Relaxed surfaces of Hf2Zr8ZnSb5 (I422)

Miller indices refer to the conventional cell with roughly a = 11.0 Å, c = 5.5 Å. A slab's termination, or an adsorbate's site, needn't be the most stable one. Unless it was free, the lattice is the bulk crystal's, which may come from another functional.

A (001) slab (8 Hf, 20 Sb, 4 Zn and 32 Zr atoms), relaxed in PBEsol with the first 32 atoms held:
64
Lattice="11.0404 0 0 0 11.0404 0 0 0 24.6433" pbc="T T F"
Zr 4.67 3.114 10.246
Zr 7.926 4.67 10.246
Zr 3.114 6.37 10.246
Zr 6.37 7.926 10.246
Zr 2.406 0.85 10.308
Sb 7.318 1.798 10.277
Zr 10.191 2.406 10.308
Sb 1.798 3.723 10.277
Sb 9.243 7.318 10.277
Zr 0.85 8.635 10.308
Sb 3.723 9.243 10.277
Zr 8.635 10.191 10.308
Zn 0 0 11.651
Hf 5.52 0 11.651
Hf 0 5.52 11.651
Sb 5.52 5.52 11.651
Zr 8.635 0.85 12.993
Sb 3.723 1.798 13.024
Zr 0.85 2.406 12.993
Sb 9.243 3.723 13.024
Sb 1.798 7.318 13.024
Zr 10.191 8.635 12.993
Sb 7.318 9.243 13.024
Zr 2.406 10.191 12.993
Zr 6.37 3.114 13.055
Zr 3.114 4.67 13.055
Zr 7.926 6.37 13.055
Zr 4.67 7.926 13.055
Sb 0 0 14.397
Hf 5.52 0 14.397
Hf 0 5.52 14.397
Zn 5.52 5.52 14.397
Sb 3.71 1.82 7.437
Sb 9.221 3.71 7.437
Sb 1.82 7.331 7.437
Sb 7.331 9.221 7.437
Zr 8.51 0.849 7.742
Zr 0.849 2.531 7.742
Zr 6.339 3.094 7.743
Zr 3.094 4.701 7.743
Zr 7.946 6.339 7.743
Zr 4.701 7.946 7.743
Zr 10.191 8.51 7.742
Zr 2.531 10.191 7.742
Sb 0 0 8.748
Hf 5.52 0 8.721
Hf 0 5.52 8.721
Zn 5.52 5.52 8.804
Zr 2.492 0.795 15.722
Zr 10.246 2.492 15.722
Zr 4.739 3.074 15.701
Zr 7.967 4.739 15.701
Zr 3.074 6.301 15.701
Zr 6.301 7.967 15.701
Zr 0.795 8.549 15.722
Zr 8.549 10.246 15.722
Sb 7.382 1.865 15.763
Sb 1.865 3.658 15.763
Sb 9.176 7.382 15.763
Sb 3.658 9.176 15.763
Hf 5.52 0 17.042
Hf 0 5.52 17.042
Zn 0 0 17.137
Sb 5.52 5.52 17.159

A (411) slab (10 Hf, 25 Sb, 5 Zn and 40 Zr atoms), relaxed in PBEsol with the first 24 atoms held:
80
Lattice="11.3503 0 0 1.3822 12.2536 0 0 0 26.046" pbc="T T F"
Sb 11.045 8.474 11.05
Hf 2.685 4.671 11.204
Sb 3.376 10.798 11.204
Zr 7.927 9.217 11.325
Zr 6.754 1.613 12.314
Zn 0 0 12.408
Hf 0.691 6.127 12.408
Sb 3.682 2.323 12.562
Zr 10.175 10.976 12.779
Zr 5.152 9.202 12.872
Zr 9.094 4.283 12.961
Sb 3.437 6.821 12.982
Sb 7.302 6.888 13.037
Zr 5.632 4.475 13.12
Zr 1.6 9.46 13.085
Zr 0.609 2.701 13.213
Sb 7.057 11.386 13.457
Sb 9.357 1.456 13.611
Hf 10.048 7.583 13.611
Zr 3.94 12.129 13.732
Zr 2.767 4.525 14.721
Zn 7.363 2.912 14.815
Hf 8.054 9.039 14.815
Sb 11.045 5.235 14.969
Hf 10.071 12.091 7.638
Zn 9.439 6.153 7.709
Sb 1.548 9.011 7.706
Zr 4.4 8.198 7.752
Sb 11.297 1.004 8.134
Zr 6.73 5.037 8.127
Sb 3.963 1.122 8.163
Zr 7.112 10.902 8.212
Zr 9.483 3.473 8.309
Zr 1.761 3.37 8.367
Sb 7.293 7.935 8.421
Zr 3.619 11.042 8.414
Zr 9.962 9.137 8.493
Sb 3.657 5.577 8.59
Hf 6.823 1.733 8.783
Zr 12.028 6.323 8.929
Zr 12.093 10.947 9.941
Hf 4.728 3.236 9.996
Zn 5.408 9.379 10.018
Sb 9.051 11.656 10.221
Zr 2.792 8.092 10.345
Zr 9.078 6.362 10.424
Zr 1.732 1.391 10.524
Sb 7.462 3.895 10.619
Sb 11.227 4.032 10.625
Zr 5.629 6.568 10.628
Zr 9.614 1.568 10.686
Zr 5.988 12.063 10.802
Zr 4.776 1.611 15.183
Zr 12.514 12.131 15.324
Zr 5.115 7.182 15.416
Sb 10.861 9.684 15.383
Sb 3.279 9.831 15.422
Zr 7.574 0.123 15.523
Zr 1.671 7.38 15.567
Zr 7.995 5.604 15.654
Sb 1.668 2.067 15.806
Sb 5.345 4.318 16.016
Hf 6.016 10.485 16.038
Zr 9.96 2.802 16.091
Zr 10.088 7.424 17.16
Hf 3.907 12.004 17.256
Zn 3.447 5.823 17.395
Sb 7.103 8.16 17.451
Zr 7.175 2.656 17.564
Zr 0.859 4.665 17.577
Zr 8.999 10.368 17.64
Zr 1.209 10.182 17.695
Sb 5.391 0.364 17.843
Zr 3.551 2.864 17.845
Sb 9.427 0.46 17.877
Zr 4.058 8.585 17.88
Sb 9.205 4.711 18.31
Zr 6.343 5.566 18.307
Hf 0.66 1.659 18.401
Sb 1.343 7.427 18.56

A (101) slab (6 Hf, 15 Sb, 3 Zn and 24 Zr atoms), relaxed in PBEsol with the first 16 atoms held:
48
Lattice="8.2757 0 0 0.9114 8.2254 0 0 0 28.9962" pbc="T T F"
Zr 8.615 3.533 12.418
Sb 5.961 7.75 12.868
Zr 3.549 2.037 13.111
Sb 0.911 0.816 13.296
Hf 5.505 4.929 13.296
Zr 8.595 6.554 13.482
Sb 2.651 4.786 13.725
Zr 6.55 1.684 14.175
Zr 3.528 7.339 14.932
Sb 7.448 4.255 15.327
Zr 1.483 2.469 15.625
Zn 0 0 15.755
Hf 4.594 4.113 15.755
Zr 6.57 7.023 15.885
Sb 4.138 1.292 16.184
Zr 1.504 5.527 16.578
Zr 2.087 5.271 7.912
Sb 2.71 2.469 8.033
Sb 6.806 1.173 8.054
Hf 7.568 6.552 8.321
Zr 5.338 3.736 8.462
Sb 4.531 6.533 8.696
Zr 2.062 8.219 8.691
Zr 8.365 3.374 9.298
Zr 4.398 0.845 9.864
Sb 0.976 5.899 10.54
Zr 3.277 4.046 10.661
Zn 1.816 1.643 10.821
Hf 6.41 5.737 10.779
Zr 7.433 0.432 10.987
Sb 5.943 2.913 11.308
Zr 3.358 7.172 11.596
Zr 6.765 1.891 17.367
Sb 4.155 6.138 17.746
Zr 1.749 0.412 18.037
Sb 8.272 7.385 18.233
Hf 3.684 3.302 18.275
Zr 6.745 4.903 18.449
Sb 0.836 3.158 18.534
Zr 4.735 0.041 19.186
Zr 1.782 5.637 19.805
Zr 8.011 0.89 20.435
Sb 5.579 2.571 20.384
Zr 4.708 5.343 20.638
Hf 2.522 2.555 20.749
Zn 7.364 6.537 20.749
Sb 3.27 7.921 21.027
Zr 8.062 3.866 21.228

A (321) slab (8 Hf, 20 Sb, 4 Zn and 32 Zr atoms), relaxed in PBEsol with the first 32 atoms held:
64
Lattice="8.2757 0 0 3.7186 15.1243 0 0 0 24.704" pbc="T T F"
Sb 2.315 7.765 10.175
Hf 3.682 3.124 10.346
Zn 5.541 10.686 10.346
Zr 7.957 6.457 10.485
Zr 7.268 12.993 10.452
Zr 1.483 0.416 10.584
Sb 9.104 3.511 10.579
Zr 8.158 9.688 11.029
Zr 10.268 13.953 11.03
Zr 6.792 1.96 11.514
Sb 5.625 4.956 11.45
Zr 4.949 8.101 11.476
Zr 2.924 10.549 11.548
Hf 2.771 5.343 11.683
Sb 4.63 12.905 11.683
Sb 4.138 0.703 11.855
Sb 8.768 12.203 12.849
Zn 0 0 13.021
Hf 1.859 7.562 13.021
Zr 1.726 2.307 13.126
Zr 6.134 10.895 13.16
Zr 7.936 4.854 13.258
Sb 7.281 7.949 13.254
Zr 4.727 3.267 13.705
Zr 6.336 14.126 13.704
Sb 3.802 9.394 14.125
Zr 4.97 6.398 14.189
Zr 3.126 12.539 14.15
Zr 9.377 14.987 14.222
Sb 7.364 2.219 14.358
Hf 9.224 9.781 14.358
Sb 2.315 5.14 14.529
Sb 4.102 3.609 7.484
Zn 7.481 6 7.734
Sb 6.349 14.227 7.827
Zr 9.127 8.317 7.887
Zr 6.848 11.281 8.028
Hf 9.167 13.65 8.001
Zr 1.646 2.087 8.094
Zr 1.768 5.217 8.423
Zr 3.851 9.514 8.517
Sb 7.413 0.56 8.685
Zr 6.758 3.588 8.833
Sb 6.459 8.434 8.795
Sb 9.725 11.131 8.937
Zr 4.066 12.718 8.896
Hf 4.558 0.98 8.977
Zr 4.68 6.123 8.958
Zr 8.216 6.74 15.741
Hf 8.358 11.938 15.724
Zr 0.566 0.126 15.759
Sb 3.105 1.753 15.756
Zn 6.484 4.488 15.765
Zr 6.143 9.32 15.88
Sb 5.502 12.345 16.021
Zr 9 3.493 16.26
Zr 2.876 7.684 16.25
Zr 2.999 10.828 16.606
Zr 5.943 1.693 16.702
Zr 3.981 4.46 16.721
Hf 7.465 14.384 16.711
Sb 10.272 13.823 16.879
Sb 5.513 6.836 17.171
Sb 8.835 9.313 17.221

A (210) slab (10 Hf, 25 Sb, 5 Zn and 40 Zr atoms), relaxed in PBEsol:
80
Lattice="5.4928 0 0 0 24.687 0 0 0 26.4827" pbc="T T F"
Sb 4.132 19.815 7.541
Zr 1.39 10.7 7.813
Zr 1.395 13.904 7.843
Sb 2.691 4.977 8.019
Sb 4.097 0.742 8.103
Sb 4.112 8.989 8.058
Zr 1.278 2.404 8.24
Zn 5.461 4.996 8.448
Zr 4.109 22.528 8.438
Zr 4.14 11.943 8.536
Hf 0.022 17.407 8.454
Hf 2.762 17.407 8.491
Zr 1.327 7.598 8.566
Sb 4.146 14.878 8.852
Zr 1.423 20.495 8.862
Zr 1.462 23.969 9.117
Zr 4.087 3.057 9.991
Zr 4.074 6.752 10.047
Sb 1.408 12.33 10.141
Zr 4.078 19.665 10.548
Hf 2.75 9.818 10.627
Hf 0 9.853 10.617
Zr 1.352 15.215 10.637
Zr 1.371 4.516 10.755
Sb 1.358 18.224 10.79
Sb 1.363 1.558 10.905
Sb 0.036 22.171 10.881
Zn 2.753 22.174 10.89
Zr 4.115 0.03 11.086
Sb 1.335 7.405 11.439
Zr 4.173 13.136 11.357
Zr 4.15 16.673 11.446
Sb 4.127 4.874 12.364
Zr 1.412 20.395 12.719
Zr 1.42 23.961 12.723
Zr 1.342 12.289 12.967
Zr 4.094 7.735 13.067
Sb 4.119 10.712 13.065
Hf 2.747 2.469 13.241
Hf 5.492 2.469 13.241
Zn 0.013 14.812 13.241
Sb 2.738 14.812 13.241
Sb 4.119 18.912 13.417
Zr 4.094 21.889 13.416
Zr 1.342 17.336 13.516
Zr 1.42 5.664 13.76
Zr 1.412 9.229 13.763
Sb 4.127 0.063 14.119
Zr 4.15 12.952 15.036
Sb 1.335 22.22 15.044
Zr 4.173 16.488 15.126
Zr 4.115 4.908 15.397
Sb 1.363 3.38 15.577
Sb 0.036 7.453 15.601
Zn 2.753 7.45 15.592
Zr 1.371 0.421 15.728
Sb 1.358 11.401 15.693
Zr 1.352 14.409 15.846
Zr 4.078 9.959 15.934
Hf 0 19.771 15.866
Hf 2.75 19.807 15.855
Sb 1.408 17.294 16.342
Zr 4.074 22.873 16.435
Zr 4.087 1.881 16.492
Zr 1.462 5.656 17.365
Zr 1.423 9.13 17.621
Sb 4.146 14.746 17.63
Zr 4.14 17.681 17.947
Zr 1.327 22.027 17.917
Zr 4.109 7.097 18.044
Hf 0.022 12.217 18.029
Hf 2.762 12.217 17.992
Zn 5.461 24.628 18.035
Zr 1.278 2.533 18.242
Sb 4.097 4.195 18.38
Sb 4.112 20.635 18.425
Sb 2.691 24.647 18.464
Zr 1.395 15.721 18.64
Zr 1.39 18.924 18.67
Sb 4.132 9.81 18.942

A (211) slab (6 Hf, 15 Sb, 3 Zn and 24 Zr atoms), relaxed in PBEsol with the first 20 atoms held:
48
Lattice="8.2757 0 0 -2.7343 11.016 0 0 0 25.9474" pbc="T T F"
Sb 5.049 4.669 11.103
Zr -0.572 5.972 11.078
Sb 5.961 0.912 11.188
Zr 0.592 10.584 11.172
Sb -1.74 8.894 11.744
Zn 0.911 3.705 12.064
Hf 3.682 9.213 12.064
Zr 0.319 0.922 12.532
Zr 3.528 2.57 12.484
Zr 2.638 5.917 12.726
Zr 6.57 3.279 13.196
Zr 5.638 6.708 13.521
Zr 0.572 8.356 13.473
Hf 5.505 0.024 13.9
Sb 0 5.532 13.9
Sb 2.651 0.343 14.22
Zr 1.504 3.224 14.844
Sb 3.226 8.325 14.775
Zr 5.881 9.627 14.75
Sb 4.138 4.568 14.86
Sb 5.034 8.46 7.577
Zr 2.522 6.986 7.864
Sb 0.027 5.351 8.129
Hf 5.407 5.378 8.348
Zn 0.12 10.855 8.438
Zr -0.612 8.21 8.887
Zr 2.674 9.849 8.884
Zr 4.525 2.265 9.123
Zr 5.59 10.596 9.594
Zr 7.429 3.117 9.848
Zr 2.423 4.753 9.823
Sb 1.796 1.874 10.02
Hf 4.591 7.328 10.225
Sb 1.718 7.73 10.626
Sb 7.473 1.504 15.336
Hf 4.591 1.907 15.742
Zn -0.882 7.396 15.818
Zr 6.719 4.527 16.204
Zr 1.722 6.189 16.16
Zr 0.842 9.58 16.349
Zr 4.799 6.958 16.785
Zr 1.524 0.992 17.083
Zr 3.794 10.424 17.074
Hf 3.835 3.858 17.642
Sb -1.892 9.255 17.731
Sb 0.906 3.864 17.797
Zr 6.662 2.258 18.1
Sb 4.162 0.781 18.394

A (111) slab (10 Hf, 25 Sb, 5 Zn and 40 Zr atoms), relaxed in PBEsol with the first 27 atoms held:
80
Lattice="12.3313 0 0 -2.4467 12.0861 0 0 0 25.6229" pbc="T T F"
Sb 9.61 0.467 11.384
Sb 3.944 8.617 11.384
Zr 8.917 5.766 12.043
Zr -1.359 8.223 11.992
Sb 5.168 0.816 12.168
Zr -0.163 1.555 12.331
Zr 3.414 5.872 12.281
Hf 0 5.043 12.508
Zn 6.166 5.043 12.508
Sb -1.223 11.086 12.508
Hf 4.942 11.086 12.508
Zr 7.524 2.51 12.734
Zr 1.556 10.234 12.684
Sb 2.221 3.226 12.847
Zr 6.329 7.883 12.972
Zr 8.329 10.385 13.023
Sb 10.11 3.575 13.631
Sb 0.998 7.511 13.631
Zr 4.807 3.18 14.238
Zr 2.752 0.723 14.289
Sb 8.887 7.86 14.414
Zr 9.58 0.829 14.527
Zr 3.556 8.598 14.577
Zn 0 0 14.754
Hf 6.166 0 14.754
Hf -1.223 6.043 14.754
Sb 4.942 6.043 14.754
Sb 5.135 10.911 7.645
Sb 1.25 9.104 7.702
Zr 11.399 3.921 7.797
Zr 0.966 6.148 7.832
Zn 8.623 3.036 7.894
Hf 2.382 3.106 7.968
Zr 5.795 4.028 7.965
Hf 7.616 8.862 8.034
Zr -0.318 11.632 8.022
Sb 4.576 1.311 8.308
Zr 9.884 0.415 8.379
Zr 4.029 8.334 8.377
Zr 8.789 5.916 8.474
Zr -1.552 8.386 8.544
Sb 0.194 1.54 9.126
Sb 3.499 5.546 9.143
Zr 7.239 1.158 9.686
Zr 2.754 10.802 9.737
Sb -1.064 5.909 10.004
Zr 9.568 10.861 9.998
Zr 6.065 6.631 10.059
Hf 1.219 4.068 10.234
Hf 6.236 10.031 10.176
Sb 7.416 4.027 10.258
Zn 0.022 10.08 10.253
Zr 10.174 3.182 10.402
Zr 1.348 7.608 10.421
Zr 2.594 0.845 10.691
Sb 8.432 8.243 10.661
Zr 4.607 3.352 10.752
Zr 7.727 5.204 14.902
Zr -1.104 9.562 14.958
Sb 5.984 10.22 15.031
Zr 0.154 2.836 15.259
Zr 2.146 5.318 15.309
Sb 7.166 2.493 15.807
Sb 1.481 10.602 15.81
Zr 8.541 10.277 16.478
Zr 6.44 7.762 16.56
Sb 2.797 2.739 16.687
Zr 9.718 3.639 16.71
Zr 0.828 7.859 16.711
Zr 1.581 0.03 17.038
Hf 5.007 0.942 17.047
Zr 5.193 4.426 17.083
Zn 3.647 7.073 17.068
Hf 9.782 7.097 17.094
Zr 8.244 0.2 17.183
Zr 3.949 9.968 17.222
Sb 11.077 1.072 17.255
Sb -0.194 5.19 17.291
Sb 7.682 5.501 17.993
Sb -1.4 9.468 18.003

A (411) slab (10 Hf, 25 Sb, 5 Zn and 40 Zr atoms), relaxed in PBEsol with the first 28 atoms held:
80
Lattice="11.3503 0 0 1.3822 12.2536 0 0 0 26.9136" pbc="T T F"
Zr 6.799 5.152 11.361
Zr 1.776 3.378 11.454
Zr 7.101 10.712 11.543
Sb 11.411 0.997 11.563
Sb 3.927 1.064 11.619
Zr 9.574 3.636 11.667
Zr 3.638 10.904 11.701
Zr 9.966 9.13 11.794
Sb 3.682 5.563 12.038
Hf 6.672 1.759 12.193
Sb 7.363 7.886 12.193
Zr 11.914 6.305 12.314
Zr 12.124 10.955 13.302
Hf 4.678 3.215 13.396
Zn 5.369 9.342 13.396
Sb 9.051 11.665 13.551
Zr 2.812 8.064 13.768
Zr 1.731 1.371 13.949
Zr 9.139 6.29 13.861
Sb 7.424 3.909 13.97
Sb 11.29 3.976 14.026
Zr 9.619 1.563 14.108
Zr 5.587 6.548 14.074
Zr 5.978 12.042 14.201
Sb 11.045 8.474 14.445
Hf 2.685 4.671 14.6
Sb 3.376 10.798 14.6
Zr 7.927 9.217 14.721
Zr 8.571 0.571 7.903
Hf 2.721 9.158 8.611
Zn 2.082 3.209 8.721
Zr 8.467 5.239 8.722
Sb 5.56 6.032 8.702
Zr 10.652 2.147 9.04
Sb 5.32 10.318 9.141
Sb 9.323 10.333 9.145
Zr 11.123 7.947 9.191
Zr 5.885 0.377 9.258
Zr 2.161 0.532 9.317
Zr 7.585 8.062 9.397
Sb 11.316 5 9.488
Zr 2.606 6.232 9.483
Sb 7.639 2.68 9.643
Hf 12.169 11.08 9.713
Zr 4.648 3.386 9.939
Hf 8.68 0.287 10.945
Zr 4.739 8.008 10.921
Zn 9.393 6.45 11.01
Sb 1.685 8.76 11.2
Zr 6.817 1.61 15.724
Zn 11.338 0.036 15.786
Sb 3.712 2.34 15.943
Hf 12.036 6.134 15.855
Zr 10.149 11.038 16.179
Zr 5.169 9.194 16.291
Zr 9.093 4.308 16.363
Sb 3.471 6.8 16.374
Sb 7.291 6.932 16.399
Zr 5.645 4.51 16.508
Zr 1.569 9.48 16.505
Zr 0.705 2.724 16.649
Sb 7.037 11.4 16.764
Hf 10.019 7.6 17.039
Zr 3.994 12.123 17.048
Sb 9.42 1.501 17.235
Zr 2.783 4.55 18.142
Zn 7.302 2.983 18.166
Hf 7.888 9.088 18.255
Sb 11.07 5.088 18.438
Zr 4.825 1.728 18.542
Zr 1.529 7.419 18.639
Zr 1.373 11.971 18.566
Zr 5.225 7.253 18.659
Sb 3.441 9.733 18.831
Sb 10.771 9.767 18.826
Zr 8.815 12.162 18.831
Zr 8.078 5.773 18.873
Sb 1.919 1.797 19.26
Hf 5.977 11.033 19.348
Sb 5.425 4.49 19.541

A (100) slab (4 Hf, 10 Sb, 2 Zn and 16 Zr atoms), relaxed in PBEsol:
32
Lattice="5.4928 0 0 0 11.0404 0 0 0 25.3316" pbc="T T F"
Zr 4.176 0.682 7.718
Zr 1.316 10.358 7.718
Sb 4.116 3.536 8.092
Sb 1.377 7.504 8.092
Zr 1.337 2.341 8.926
Zr 4.156 8.7 8.926
Hf 0 5.52 9.779
Hf 2.746 5.52 9.776
Zn 0 0 10.08
Sb 2.746 0 10.063
Zr 4.162 2.389 10.849
Zr 1.331 8.652 10.849
Sb 1.387 3.7 11.575
Sb 4.106 7.341 11.575
Zr 1.341 0.851 12.442
Zr 4.152 10.19 12.442
Zr 4.088 4.669 12.89
Zr 1.405 6.371 12.89
Sb 4.133 1.82 13.757
Sb 1.36 9.22 13.757
Zr 1.416 3.132 14.483
Zr 4.077 7.909 14.483
Sb 0 5.52 15.269
Zn 2.746 5.52 15.251
Hf 0 0 15.555
Hf 2.746 0 15.553
Zr 4.083 3.18 16.405
Zr 1.41 7.861 16.405
Sb 1.37 1.984 17.24
Sb 4.123 9.056 17.24
Zr 1.43 4.838 17.614
Zr 4.063 6.202 17.614

A (101) slab (12 Hf, 30 Sb, 6 Zn and 48 Zr atoms), relaxed in PBEsol with the first 38 atoms held:
96
Lattice="8.2757 0 0 -1.8229 16.4508 0 0 0 29.7533" pbc="T T F"
Zr 3.549 0.052 12.418
Zr 2.638 8.277 12.418
Sb 7.448 3.154 12.868
Sb 6.536 11.38 12.868
Zr 1.504 4.922 13.111
Zr 0.592 13.148 13.111
Hf 4.594 3.297 13.296
Sb 0 7.409 13.296
Hf 3.682 11.522 13.296
Sb -0.911 15.635 13.296
Zr 6.55 0.405 13.482
Zr 5.638 8.63 13.482
Sb 4.138 6.118 13.725
Sb 3.226 14.343 13.725
Zr 1.483 1.901 14.175
Zr 0.572 10.126 14.175
Zr 6.772 5.527 14.932
Zr 5.861 13.752 14.932
Sb 4.138 1.292 15.327
Sb 3.226 9.517 15.327
Zr 1.706 7.023 15.625
Zr 0.794 15.248 15.625
Zn 0 0 15.755
Hf 3.682 4.113 15.755
Zn -0.911 8.225 15.755
Hf 2.771 12.338 15.755
Zr 6.792 2.469 15.885
Zr 5.881 10.694 15.885
Sb 0.828 4.255 16.184
Sb -0.083 12.48 16.184
Zr 4.747 7.339 16.578
Zr 3.836 15.565 16.578
Zr 1.726 1.684 17.336
Zr 0.815 9.909 17.336
Sb 5.625 4.786 17.785
Sb 4.713 13.012 17.785
Zr -0.319 6.554 18.029
Zr -1.23 14.78 18.029
Zr 4.527 6.744 7.907
Sb 1.014 1.513 8.034
Sb 1.815 5.795 8.036
Sb 0.063 9.792 8.056
Sb 0.981 14.078 8.209
Hf 5.491 9.661 8.333
Hf 6.493 1.607 8.419
Zr 2.387 11.519 8.441
Zr 3.371 3.317 8.474
Sb 6.059 4.471 8.689
Zr 7.464 7.075 8.702
Zr 6.533 15.203 8.734
Sb 5.021 12.714 8.772
Zr 3.376 0.305 9.329
Zr 2.461 8.507 9.303
Zr 0.387 3.909 9.853
Zr -0.574 12.165 9.875
Sb 5.059 7.892 10.545
Sb 4.16 16.111 10.484
Zr 3.467 5.403 10.65
Zr 2.634 13.61 10.709
Hf 5.49 2.495 10.797
Zn 0.923 6.588 10.816
Hf 4.576 10.69 10.793
Zn 0.054 14.802 10.818
Zr 0.341 0.848 10.961
Zr -0.582 9.105 10.987
Sb 2.621 2.639 11.315
Sb 1.714 10.871 11.304
Zr 6.595 5.67 11.592
Zr 5.708 13.929 11.622
Sb 7.334 0.813 18.227
Sb 6.429 9.056 18.234
Hf 2.769 4.929 18.251
Hf 1.847 13.152 18.284
Zr 4.717 2.043 18.426
Zr 3.788 10.285 18.461
Sb 2.325 7.729 18.556
Sb 1.399 15.971 18.554
Zr -0.349 3.499 19.101
Zr -1.238 11.768 19.173
Zr 4.917 7.088 19.82
Zr 3.964 15.321 19.813
Sb 2.282 2.95 20.286
Zr -0.016 8.587 20.406
Sb 1.361 11.196 20.406
Zr 0.772 0.424 20.493
Zr 4.947 4.11 20.671
Zn 5.504 9.862 20.749
Zr 4.012 12.367 20.657
Zn 6.373 1.615 20.826
Hf 1.915 5.934 20.759
Hf 1.02 14.234 20.782
Sb 6.42 14.08 21.011
Sb 7.322 5.873 21.125
Zr 2.932 8.856 21.236
Zr 3.798 0.67 21.26
Zr -0.083 3.254 21.969

A (110) slab (4 Hf, 10 Sb, 2 Zn and 16 Zr atoms), relaxed in PBEsol with the first 11 atoms held:
32
Lattice="5.4928 0 0 2.7464 7.8067 0 0 0 29.0121" pbc="T T F"
Zr 4.151 1.1 12.104
Zr 4.089 6.707 12.104
Sb 1.373 1.361 13.705
Hf 2.746 3.903 13.705
Hf 5.493 3.903 13.705
Sb 6.866 6.446 13.705
Zr 4.089 1.1 15.307
Zr 4.151 6.707 15.307
Sb 4.12 3.903 16.248
Zr 1.404 2.302 16.509
Zr 6.835 5.505 16.509
Zr 1.316 0.741 7.567
Zr 6.923 7.065 7.567
Sb 1.373 3.903 8.158
Zr 4.174 2.237 8.685
Zr 4.065 5.57 8.685
Zn 0 0 9.897
Sb 2.746 0 9.877
Zr 1.348 2.348 10.85
Zr 6.891 5.458 10.85
Sb 4.12 3.903 11.138
Sb 0 0 17.688
Zn 2.746 0 17.684
Zr 4.072 2.335 18.713
Zr 4.167 5.472 18.713
Sb 1.373 3.903 18.885
Zr 1.401 1.153 20.077
Zr 6.838 6.654 20.077
Hf 2.775 3.908 21.303
Hf 5.464 3.898 21.303
Sb 4.121 1.354 21.547
Sb 4.118 6.453 21.547

A (312) slab (10 Hf, 25 Sb, 5 Zn and 40 Zr atoms), relaxed in PBEsol with the first 30 atoms held:
80
Lattice="8.2757 0 0 -3.6457 18.7396 0 0 0 25.4119" pbc="T T F"
Zr 4.747 7.298 10.827
Hf 3.682 3.969 10.879
Zr 0.815 9.976 10.883
Hf 1.859 13.338 10.879
Sb 4.138 1.134 11.206
Sb 0.828 4.218 11.256
Zr 6.792 2.416 11.436
Zr 3.815 10.596 11.817
Zr 4.038 15.919 11.872
Zn 0 0 11.958
Sb -1.823 9.37 11.958
Zr -1.251 12.222 12.093
Zr -1.029 17.545 12.148
Zr -0.319 6.921 12.432
Sb 5.625 5.151 12.661
Sb 2.315 8.236 12.711
Zr 1.726 2.039 13.042
Hf 2.771 5.401 13.038
Hf 0.948 14.771 13.038
Zr 2.013 18.101 12.985
Sb 1.404 11.937 13.364
Sb -1.906 15.021 13.414
Zr 4.058 13.219 13.595
Zr 4.727 2.659 13.976
Zr 4.949 7.982 14.031
Sb 7.364 1.433 14.117
Zn 5.541 10.802 14.117
Zr -0.34 4.285 14.252
Zr -0.117 9.608 14.307
Zr -3.053 17.724 14.591
Sb -0.028 6.556 7.481
Zn -1.683 15.716 7.605
Zr 5.557 7.74 7.835
Zr -2.505 13.065 7.782
Zr 0.337 9.418 7.936
Zr 0.868 14.701 8.088
Zr 1.437 4.118 8.323
Sb 7.378 2.347 8.432
Sb 4.066 5.338 8.365
Hf 2.962 12.081 8.571
Hf 4.508 2.328 8.669
Zr 3.797 15.139 8.777
Zr -0.022 17.896 8.802
Sb 3.166 9.218 8.999
Sb -0.036 12.13 9.083
Zr 5.902 10.379 9.36
Zr 6.74 5.106 9.625
Sb -2.753 17.371 9.608
Zr 2.877 18.588 9.674
Zn -0.879 7.878 9.86
Zr 1.532 1.491 9.954
Zr 1.726 6.749 9.958
Zr -1.206 14.89 10.27
Sb 4.714 13.104 10.594
Sb 1.432 16.204 10.599
Sb 2.906 15.937 14.741
Sb 3.21 0.302 14.794
Hf 1.821 6.802 15.192
Zr -1.013 12.858 15.204
Hf 0.027 16.27 15.211
Zr 2.925 10.251 15.289
Sb 2.317 3.903 15.443
Sb -1.023 7.063 15.495
Zr 4.883 5.318 15.714
Zr 1.999 13.532 16.107
Zr 5.774 0.043 16.166
Zn 6.402 2.986 16.433
Zr 5.234 15.133 16.35
Zr 0.766 1.638 16.467
Sb 4.635 12.299 16.525
Zr 6.104 9.691 16.586
Sb 3.824 7.916 16.917
Sb 0.478 11.041 16.952
Zr 3.802 2.089 17.132
Zr 0.093 4.927 17.104
Hf 0.894 8.315 17.242
Hf -0.801 17.88 17.382
Sb -0.436 14.755 17.63
Zr 2.08 16.173 17.592
Sb 4.574 17.786 17.621
